Relaxed surfaces of MgSiF6 (R-3)

Miller indices refer to the conventional cell with roughly a = 4.9 Å, c = 12.6 Å. A slab's termination, or an adsorbate's site, needn't be the most stable one. Unless it was free, the lattice is the bulk crystal's, which may come from another functional.

A (01-12) slab (18 F, 3 Mg and 3 Si atoms), relaxed in r2SCAN+rVV10:
24
Lattice="4.8404 0 0 0 5.0811 0 0 0 24.5262" pbc="T T F"
F 2.903 2.447 7.135
F 1.471 3.947 8.341
F 1.03 1.582 8.361
Si 2.4 2.549 8.664
Mg 0.008 0.022 8.867
F 3.281 1.142 9.097
F 3.735 3.537 9.082
F 1.913 2.657 10.312
F 0.584 0.126 10.693
F 3.497 4.382 11.842
F 3.991 1.639 11.863
Si 0 0.235 12.263
Mg 2.42 2.776 12.263
F 1.344 1.169 12.685
F 0.85 3.912 12.663
F 4.256 0.344 13.833
F 2.928 2.894 14.214
F 1.105 2.014 15.444
F 1.559 4.409 15.429
Mg 4.832 0.448 15.659
Si 2.44 3.002 15.862
F 3.369 1.604 16.185
F 3.811 3.97 16.165
F 1.938 3.104 17.391
